Relaxed surfaces of Pd9Rh2Pt4Te30Cs2 (Cm)

Miller indices refer to the conventional cell with roughly a = 7.0 Å, b = 12.1 Å, c = 29.5 Å, beta = 85.5°. A slab's termination, or an adsorbate's site, needn't be the most stable one. Unless it was free, the lattice is the bulk crystal's, which may come from another functional.

A (001) slab (2 Cs, 9 Pd, 4 Pt, 2 Rh and 30 Te atoms), relaxed in r2SCAN with the first 39 atoms held:
47
Lattice="7.0042 0 0 3.5021 6.0652 0 0 0 45.7446" pbc="T T F"
Pt 3.498 2.022 12.439
Pt 7 4.043 12.439
Rh 7 0 12.487
Te 2.311 0 13.799
Te 5.844 2.004 13.798
Te 9.346 4.061 13.798
Te 4.674 0 16.332
Te 1.164 2.016 16.331
Te 4.666 4.049 16.331
Pd 7.003 0 17.689
Pd 3.501 2.021 17.685
Pd 7.003 4.044 17.685
Te 2.337 0 19.077
Te 5.837 2.022 19.075
Te 2.335 4.043 19.075
Te 4.665 0 21.49
Te 8.17 2.023 21.49
Te 4.668 4.042 21.49
Pd 7.003 0 22.873
Pd 3.501 2.021 22.873
Pd 7.003 4.044 22.873
Te 2.338 0 24.257
Te 5.836 2.022 24.256
Te 2.334 4.043 24.256
Te 4.665 0 26.668
Te 8.169 2.023 26.672
Te 4.667 4.042 26.672
Pd 7.003 0 28.057
Pd 3.501 2.022 28.062
Pd 7.003 4.044 28.062
Te 2.329 0 29.413
Te 5.836 2.014 29.415
Te 9.339 4.051 29.415
Te 4.711 0 31.94
Te 1.156 1.993 31.952
Te 4.658 4.072 31.952
Rh 0.013 0 33.29
Pt 3.504 2.029 33.292
Pt 7.006 4.036 33.292
Cs 7 4.044 8.381
Te 4.72 0.026 11.095
Te 1.159 1.961 11.095
Te 4.616 4.078 11.095
Te 5.817 1.998 34.65
Te 2.368 4.099 34.648
Te 5.84 6.035 34.649
Cs 1.184 2.042 37.327

A (001) slab (2 Cs, 9 Pd, 4 Pt, 2 Rh and 30 Te atoms), relaxed in r2SCAN with the first 25 atoms held:
47
Lattice="7.0042 0 0 3.5021 6.0652 0 0 0 45.7446" pbc="T T F"
Cs 7 4.044 7.131
Te 4.72 0.026 9.845
Te 1.159 1.961 9.845
Te 4.616 4.078 9.845
Rh 7 0 11.237
Pt 3.498 2.022 11.189
Pt 7 4.043 11.189
Te 2.311 0 12.549
Te 5.844 2.004 12.548
Te 9.346 4.061 12.548
Te 4.674 0 15.082
Te 1.164 2.016 15.081
Te 4.666 4.049 15.081
Pd 7.003 0 16.439
Pd 3.501 2.021 16.435
Pd 7.003 4.044 16.435
Te 2.337 0 17.827
Te 5.837 2.022 17.825
Te 2.335 4.043 17.825
Te 4.665 0 20.24
Te 8.17 2.023 20.24
Te 4.668 4.042 20.24
Pd 7.003 0 21.623
Pd 3.501 2.021 21.623
Pd 7.003 4.044 21.623
Te 5.834 2.022 23.013
Te 9.338 4.044 23.013
Te 5.837 6.064 23.014
Te 4.667 -0.001 25.511
Te 8.17 2.023 25.512
Te 4.668 4.042 25.51
Pd 7.002 0 26.899
Pd 3.5 2.021 26.906
Pd 7.003 4.042 26.906
Te 5.836 2.015 28.266
Te 9.341 4.05 28.266
Te 5.83 6.063 28.265
Te 4.701 0 30.916
Te 8.156 1.996 30.928
Te 4.653 4.072 30.917
Rh 7.01 0.011 32.263
Pt 3.488 2.023 32.27
Pt 7.011 4.032 32.27
Te 5.807 2 33.623
Te 9.372 4.102 33.622
Te 5.832 6.029 33.623
Cs 1.18 2.044 36.291

A (001) slab with OH added as an adsorbate (2 Cs, 1 H, 1 O, 9 Pd, 4 Pt, 2 Rh and 30 Te atoms), relaxed in r2SCAN with the first 25 atoms held:
49
Lattice="3.5021 6.0652 0 -3.5021 6.0652 0 0 0 45.7446" pbc="T T F"
Cs -2.318 8.108 7.168
Te -1.165 6.035 9.846
Te 2.315 8.063 9.845
Te -1.134 10.164 9.847
Pt 0.002 4.036 11.202
Rh -3.489 6.065 11.205
Pt 0.002 8.094 11.202
Te -2.346 4.072 12.543
Te -2.346 8.058 12.543
Te 1.209 6.065 12.555
Te 2.334 4.051 15.08
Te -1.173 6.065 15.081
Te 2.334 8.079 15.08
Pd -0.002 4.044 16.433
Pd 3.501 6.065 16.438
Pd -0.002 8.087 16.433
Te 1.165 2.023 17.823
Te 1.163 6.065 17.827
Te 1.165 10.107 17.823
Te -1.168 2.022 20.238
Te 2.334 4.043 20.238
Te -1.164 6.065 20.238
Pd -0.001 4.044 21.621
Pd 3.501 6.065 21.622
Pd -0.001 8.086 21.621
Te 1.155 2.023 23.029
Te 1.163 6.07 23.008
Te 1.166 10.103 23.007
Te -1.127 2.025 25.466
Te -1.143 6.078 25.499
Te -1.144 10.102 25.503
Pd 0.015 4.045 26.878
Pd -3.487 6.071 26.876
Pd 0.02 8.09 26.879
Te -2.326 4.043 28.225
Te 1.178 6.074 28.225
Te 1.147 2.022 28.281
Te -0.948 2.002 30.824
Te -1.095 6.066 30.904
Te -1.062 10.123 30.909
Pt 0.098 4.025 32.249
Rh -3.397 6.071 32.224
Pt 0.099 8.084 32.157
Te -2.297 4.032 33.549
Te 1.278 6.098 33.53
Te -2.257 8.04 33.666
H 2.846 7.124 35.498
O -0.02 1.747 35.731
Cs -0.11 4.337 36.513

A (001) slab with OH added as an adsorbate (2 Cs, 1 H, 1 O, 9 Pd, 4 Pt, 2 Rh and 30 Te atoms), relaxed in r2SCAN with the first 25 atoms held:
49
Lattice="3.5021 6.0652 0 -3.5021 6.0652 0 0 0 45.7446" pbc="T T F"
Cs -0.004 4.044 7.131
Te 1.218 6.091 9.845
Te -2.343 8.026 9.845
Te 1.114 10.143 9.845
Pt -0.004 4.043 11.189
Rh 3.498 6.065 11.237
Pt -0.004 8.087 11.189
Te 2.342 4.061 12.548
Te -1.191 6.065 12.549
Te 2.342 8.069 12.548
Te 1.164 2.016 15.081
Te -2.338 4.049 15.081
Te 1.172 6.065 15.082
Pd -0.001 4.044 16.435
Pd 3.501 6.065 16.439
Pd -0.001 8.087 16.435
Te -1.167 2.022 17.825
Te -1.165 6.065 17.827
Te -1.167 10.108 17.825
Te 1.166 2.023 20.24
Te 1.163 6.065 20.24
Te 1.166 10.107 20.24
Pd -0.001 4.044 21.623
Pd 3.501 6.065 21.623
Pd -0.001 8.086 21.623
Te 2.327 4.051 23.029
Te -1.164 6.067 23.01
Te 2.329 8.087 23.008
Te 1.189 6.042 25.464
Te -2.311 8.082 25.5
Te 1.174 10.093 25.497
Pd 0.013 4.04 26.875
Pd -3.494 6.06 26.874
Pd 0.014 8.079 26.877
Te -1.163 2.016 28.224
Te -1.156 6.067 28.223
Te 2.329 4.07 28.276
Te 1.303 5.915 30.813
Te -2.3 4.011 30.903
Te -2.292 8.007 30.901
Pt 0.051 8.022 32.143
Pt 0.069 3.984 32.235
Rh -3.455 6.007 32.23
Te 2.344 8.014 33.534
Te -1.117 6.037 33.56
Te -1.087 10.106 33.628
H 1.159 5.743 35.502
O 1.669 4.962 35.749
Cs 1.033 2.339 36.491

A (001) slab with O2H added as an adsorbate (2 Cs, 1 H, 2 O, 9 Pd, 4 Pt, 2 Rh and 30 Te atoms), relaxed in r2SCAN with the first 25 atoms held:
50
Lattice="3.5021 6.0652 0 -3.5021 6.0652 0 0 0 45.7446" pbc="T T F"
Cs -0.004 4.044 7.131
Te 1.218 6.091 9.845
Te -2.343 8.026 9.845
Te 1.114 10.143 9.845
Pt -0.004 4.043 11.189
Rh 3.498 6.065 11.237
Pt -0.004 8.087 11.189
Te 2.342 4.061 12.548
Te -1.191 6.065 12.549
Te 2.342 8.069 12.548
Te 1.164 2.016 15.081
Te -2.338 4.049 15.081
Te 1.172 6.065 15.082
Pd -0.001 4.044 16.435
Pd 3.501 6.065 16.439
Pd -0.001 8.087 16.435
Te -1.167 2.022 17.825
Te -1.165 6.065 17.827
Te -1.167 10.108 17.825
Te 1.166 2.023 20.24
Te 1.163 6.065 20.24
Te 1.166 10.107 20.24
Pd -0.001 4.044 21.623
Pd 3.501 6.065 21.623
Pd -0.001 8.086 21.623
Te 2.329 4.051 23.029
Te -1.164 6.067 23.011
Te 2.329 8.088 23.009
Te 1.181 6.033 25.468
Te -2.319 8.073 25.499
Te 1.168 10.083 25.497
Pd 0.007 4.03 26.876
Pd 0.007 8.07 26.878
Pd 0.002 12.115 26.875
Te -1.162 6.056 28.225
Te 2.333 8.072 28.223
Te 2.328 4.057 28.276
Te 1.29 5.921 30.832
Te -2.311 7.988 30.902
Te 1.18 10.066 30.897
Pt 0.053 3.973 32.218
Pt 0.037 8.016 32.156
Rh 0.034 12.049 32.248
Te 2.336 8.026 33.519
Te -1.12 6.012 33.557
Te -1.115 10.052 33.632
H -0.036 4.648 35.75
O 1.77 5.182 35.79
O 0.684 4.401 36.355
Cs 0.303 0.901 36.629

A (001) slab with O2H added as an adsorbate (2 Cs, 1 H, 2 O, 9 Pd, 4 Pt, 2 Rh and 30 Te atoms), relaxed in r2SCAN with the first 25 atoms held:
50
Lattice="3.5021 6.0652 0 -3.5021 6.0652 0 0 0 45.7446" pbc="T T F"
Cs -2.318 8.108 7.168
Te -1.165 6.035 9.846
Te 2.315 8.063 9.845
Te -1.134 10.164 9.847
Pt 0.002 4.036 11.202
Rh -3.489 6.065 11.205
Pt 0.002 8.094 11.202
Te -2.346 4.072 12.543
Te -2.346 8.058 12.543
Te 1.209 6.065 12.555
Te 2.334 4.051 15.08
Te -1.173 6.065 15.081
Te 2.334 8.079 15.08
Pd -0.002 4.044 16.433
Pd 3.501 6.065 16.438
Pd -0.002 8.087 16.433
Te 1.165 2.023 17.823
Te 1.163 6.065 17.827
Te 1.165 10.107 17.823
Te -1.168 2.022 20.238
Te 2.334 4.043 20.238
Te -1.164 6.065 20.238
Pd -0.001 4.044 21.621
Pd 3.501 6.065 21.622
Pd -0.001 8.086 21.621
Te 1.165 2.026 23.009
Te 1.164 6.061 23.01
Te 1.156 10.107 23.025
Te -1.156 2.042 25.499
Te -1.156 6.069 25.498
Te -1.144 10.12 25.465
Pd 0.003 0.009 26.874
Pd 0.008 4.055 26.879
Pd 0.003 8.1 26.875
Te 1.165 2.037 28.228
Te 1.169 6.073 28.226
Te 1.138 10.12 28.269
Te -1.002 10.142 30.824
Te -1.063 2.016 30.901
Te -1.106 6.061 30.908
Pt 0.081 4.047 32.193
Rh -3.414 6.064 32.216
Pt 0.083 8.105 32.218
Te 1.263 6.084 33.529
Te -2.303 4.066 33.626
Te -2.279 8.069 33.555
O -0.519 10.099 35.485
H 3.225 5.918 35.68
O -0.199 11.257 36.322
Cs 0.388 4.147 36.529

A (001) slab (2 Cs, 9 Pd, 4 Pt, 2 Rh and 30 Te atoms), relaxed in r2SCAN with the first 25 atoms held:
47
Lattice="3.5021 6.0652 0 -3.5021 6.0652 0 0 0 45.7446" pbc="T T F"
Cs -2.318 8.108 7.168
Te -1.165 6.035 9.846
Te 2.315 8.063 9.845
Te -1.134 10.164 9.847
Pt 0.002 4.036 11.202
Rh -3.489 6.065 11.205
Pt 0.002 8.094 11.202
Te -2.346 4.072 12.543
Te -2.346 8.058 12.543
Te 1.209 6.065 12.555
Te 2.334 4.051 15.08
Te -1.173 6.065 15.081
Te 2.334 8.079 15.08
Pd -0.002 4.044 16.433
Pd 3.501 6.065 16.438
Pd -0.002 8.087 16.433
Te 1.165 2.023 17.823
Te 1.163 6.065 17.827
Te 1.165 10.107 17.823
Te -1.168 2.022 20.238
Te 2.334 4.043 20.238
Te -1.164 6.065 20.238
Pd -0.001 4.044 21.621
Pd 3.501 6.065 21.622
Pd -0.001 8.086 21.621
Te 1.165 2.023 23.018
Te 1.164 6.065 23.02
Te 1.167 10.107 23.017
Te -1.168 2.023 25.449
Te 2.335 4.043 25.447
Te -1.166 6.065 25.449
Pd 0 4.044 26.846
Pd 3.501 6.065 26.84
Pd -0.001 8.087 26.845
Te 1.163 2.016 28.206
Te 1.173 6.065 28.206
Te 1.161 10.114 28.206
Te -1.147 2.01 30.856
Te 2.33 4.072 30.854
Te -1.194 6.052 30.855
Pt -0.004 4.045 32.241
Rh 3.497 6.066 32.174
Pt -0.004 8.088 32.186
Te 1.216 6.107 33.562
Te -2.329 8.022 33.56
Te 1.098 10.135 33.556
Cs -0.03 4.04 36.258
